Relaxed crystal structures

CoTaTe3 (P21/m), relaxed in r2SCAN+rVV10:
{"group": "P2_1/m", "cell": {"a": 7.502, "b": 3.629, "c": 10.3, "beta": 112.66}, "sites": [["Co", "2e", 0.0204, 0.25, 0.4127], ["Ta", "2e", 0.9706, 0.25, 0.7967], ["Te", "2e", 0.2388, 0.25, 0.6775], ["Te", "2e", 0.3117, 0.25, 0.3421], ["Te", "2e", 0.7859, 0.25, -0.0007]]}
